Relaxed structures from a DFT study of HfCl4 adsorbed on hydroxylated monoclinic HfO2(001), with 7.6 bridging OH per nm²

They can include metastable forms and reference structures, such as a clean host or a free molecule. Learned potentials proposed many of the starting structures, and made any amorphous part.

A slab (Cl4H16Hf33O72), relaxed in r2SCAN+rVV10 with the first 36 atoms held:
125
Lattice="10.179 0 0 0 10.3684 0 0 0 32" pbc="T T F"
H 3.292 1.962 5
H 8.381 1.962 5.001
H 3.289 7.146 5
H 8.379 7.145 5
O 3.831 1.323 5.473
O 8.92 1.323 5.473
O 3.829 6.508 5.472
O 8.919 6.507 5.472
H 0.565 0.193 5.641
H 5.654 0.192 5.641
H 0.564 5.377 5.64
H 5.653 5.374 5.643
O 4.339 3.885 5.775
O 9.429 3.885 5.775
O 4.34 9.069 5.774
O 9.429 9.069 5.774
O 1.188 0.791 6.1
O 6.277 0.791 6.099
O 1.187 5.975 6.099
O 6.276 5.973 6.1
Hf 2.993 4.966 6.691
Hf 8.083 4.966 6.691
Hf 2.994 10.15 6.691
Hf 8.083 10.15 6.691
Hf 5.069 2.405 6.925
Hf 10.159 2.406 6.925
Hf 5.069 7.59 6.924
Hf 10.158 7.59 6.924
O 1.733 3.438 7.218
O 6.823 3.437 7.218
O 1.733 8.621 7.218
O 6.823 8.621 7.218
O 3.591 1.225 8.029
O 8.681 1.225 8.029
O 3.591 6.409 8.028
O 8.681 6.409 8.028
O 4.035 3.885 8.32
O 9.12 3.886 8.324
O 4.035 9.071 8.306
O 9.123 9.069 8.305
O 0.816 1.647 8.83
O 5.91 1.637 8.824
O 0.812 6.829 8.839
O 5.912 6.814 8.826
Hf 2.459 2.775 9.208
Hf 7.548 2.771 9.208
Hf 2.464 7.955 9.197
Hf 7.552 7.954 9.197
Hf 4.692 0.224 9.65
Hf 9.788 0.218 9.646
Hf 4.708 5.399 9.659
Hf 9.797 5.399 9.664
O 1.295 9.441 9.937
O 6.37 9.432 9.947
O 6.383 4.239 9.979
O 1.31 4.268 9.95
O 3.128 1.333 10.595
O 8.219 1.329 10.594
O 3.136 6.509 10.597
O 8.221 6.512 10.604
O 3.633 3.847 10.905
O 8.712 3.847 10.912
O 3.614 9.028 10.861
O 8.7 9.028 10.854
O 0.361 0.901 11.514
O 5.462 0.938 11.512
O 0.363 6.076 11.544
O 5.473 6.101 11.518
Hf 2.065 4.941 11.85
Hf 2.056 10.138 11.808
Hf 7.137 10.141 11.8
Hf 7.152 4.947 11.854
Hf 4.256 7.563 12.249
Hf 9.361 7.582 12.248
Hf 4.301 2.413 12.291
Hf 9.395 2.392 12.279
O 0.911 3.454 12.589
O 0.83 8.713 12.614
O 5.906 8.719 12.633
O 5.965 3.529 12.691
O 2.747 1.281 13.161
O 7.802 1.278 13.164
O 2.69 6.479 13.166
O 7.791 6.471 13.192
O 3.149 9.135 13.414
O 8.228 9.132 13.392
O 8.302 3.942 13.529
O 3.204 3.958 13.511
O 10.118 1.693 14.222
O 4.963 6.909 14.192
O 10.029 6.969 14.224
O 5.044 1.685 14.258
Hf 1.712 2.702 14.522
Hf 6.799 2.683 14.54
Hf 6.704 7.937 14.472
Hf 1.635 7.952 14.525
Hf 3.758 0.164 14.794
Hf 8.873 0.151 14.77
Hf 8.895 5.438 14.849
Hf 3.695 5.468 14.899
O 0.466 4.306 15.197
O 5.586 9.545 15.355
O 0.49 9.58 15.367
O 5.485 4.168 15.521
H 1.045 4.969 15.647
O 2.137 6.382 15.633
O 2.356 1.186 15.69
O 7.577 1.26 15.722
O 7.182 6.295 15.652
H 1.137 10.226 15.741
O 2.967 8.917 15.92
O 8.051 8.855 15.871
H 6.207 10.11 15.852
H 4.88 3.58 16.017
O 2.929 3.762 15.991
O 7.941 3.839 16.105
H 8.496 3.206 16.577
H 3.395 8.375 16.59
H 8.437 8.379 16.615
H 2.704 3.763 16.926
Cl 4.516 6.315 17.288
Hf 6.766 5.233 17.351
Cl 9.399 5.969 17.369
Cl 6.012 3.18 18.355
Cl 6.947 6.388 19.395

A slab (Cl4H16Hf33O72), relaxed in r2SCAN+rVV10 with the first 36 atoms held:
125
Lattice="10.179 0 0 0 10.3684 0 0 0 32" pbc="T T F"
H 3.292 1.962 5
H 8.381 1.962 5.001
H 3.289 7.146 5
H 8.379 7.145 5
O 3.831 1.323 5.473
O 8.92 1.323 5.473
O 3.829 6.508 5.472
O 8.919 6.507 5.472
H 0.565 0.193 5.641
H 5.654 0.192 5.641
H 0.564 5.377 5.64
H 5.653 5.374 5.643
O 4.339 3.885 5.775
O 9.429 3.885 5.775
O 4.34 9.069 5.774
O 9.429 9.069 5.774
O 1.188 0.791 6.1
O 6.277 0.791 6.099
O 1.187 5.975 6.099
O 6.276 5.973 6.1
Hf 2.993 4.966 6.691
Hf 8.083 4.966 6.691
Hf 2.994 10.15 6.691
Hf 8.083 10.15 6.691
Hf 5.069 2.405 6.925
Hf 10.159 2.406 6.925
Hf 5.069 7.59 6.924
Hf 10.158 7.59 6.924
O 1.733 3.438 7.218
O 6.823 3.437 7.218
O 1.733 8.621 7.218
O 6.823 8.621 7.218
O 3.591 1.225 8.029
O 8.681 1.225 8.029
O 3.591 6.409 8.028
O 8.681 6.409 8.028
O 4.039 3.89 8.31
O 9.123 3.887 8.321
O 4.034 9.069 8.306
O 9.125 9.07 8.305
O 0.816 1.648 8.831
O 5.899 1.655 8.844
O 0.81 6.831 8.84
O 5.898 6.841 8.843
Hf 2.463 2.776 9.199
Hf 7.547 2.781 9.209
Hf 2.463 7.953 9.198
Hf 7.557 7.955 9.199
Hf 4.696 0.212 9.649
Hf 9.79 0.218 9.645
Hf 4.709 5.4 9.656
Hf 9.792 5.4 9.665
O 1.309 4.273 9.935
O 6.417 4.299 9.93
O 1.3 9.446 9.932
O 6.391 9.446 9.932
O 3.131 1.333 10.591
O 8.217 1.331 10.597
O 3.137 6.511 10.6
O 8.213 6.514 10.618
O 3.637 3.841 10.867
O 8.718 3.851 10.908
O 3.615 9.018 10.866
O 8.711 9.023 10.861
O 0.359 0.898 11.514
O 5.432 0.863 11.527
O 0.361 6.079 11.542
O 5.447 6.063 11.562
Hf 2.068 4.945 11.825
Hf 7.151 4.947 11.848
Hf 2.05 10.127 11.809
Hf 7.151 10.144 11.797
Hf 4.3 2.399 12.246
Hf 9.391 2.392 12.272
Hf 4.259 7.571 12.268
Hf 9.366 7.579 12.265
O 6.061 3.374 12.497
O 0.896 3.469 12.572
O 0.842 8.693 12.609
O 5.94 8.695 12.616
O 2.735 1.274 13.151
O 7.804 1.27 13.172
O 2.696 6.468 13.174
O 7.785 6.462 13.23
O 3.2 3.956 13.433
O 3.153 9.134 13.423
O 8.252 9.14 13.414
O 8.313 3.947 13.55
O 5.021 1.73 14.239
O 10.121 1.716 14.206
O 10.05 6.951 14.238
O 4.944 7.004 14.262
Hf 1.718 2.709 14.487
Hf 6.761 2.724 14.495
Hf 6.709 7.996 14.475
Hf 1.653 7.954 14.554
Hf 3.741 0.193 14.787
Hf 8.866 0.208 14.779
Hf 3.705 5.435 14.845
O 5.601 4.423 14.918
Hf 8.904 5.432 14.856
O 0.466 4.307 15.212
H 6.169 5.16 15.224
O 0.498 9.607 15.328
O 5.582 9.614 15.342
O 2.346 1.216 15.688
O 7.593 1.367 15.738
H 1.046 4.909 15.727
O 2.236 6.445 15.686
O 7.24 6.38 15.726
H 1.136 10.253 15.718
H 6.209 10.225 15.774
O 2.952 3.765 15.894
O 8.035 8.941 15.869
O 2.965 8.977 15.956
O 7.805 4.008 16.233
H 3.425 8.379 16.552
H 8.255 3.291 16.703
H 2.985 3.567 16.832
H 7.986 8.784 16.822
Cl 4.723 5.86 17.426
Cl 9.655 6.091 17.392
Hf 7.197 5.723 17.667
Cl 7.157 7.786 18.834
Cl 7.233 4.017 19.288
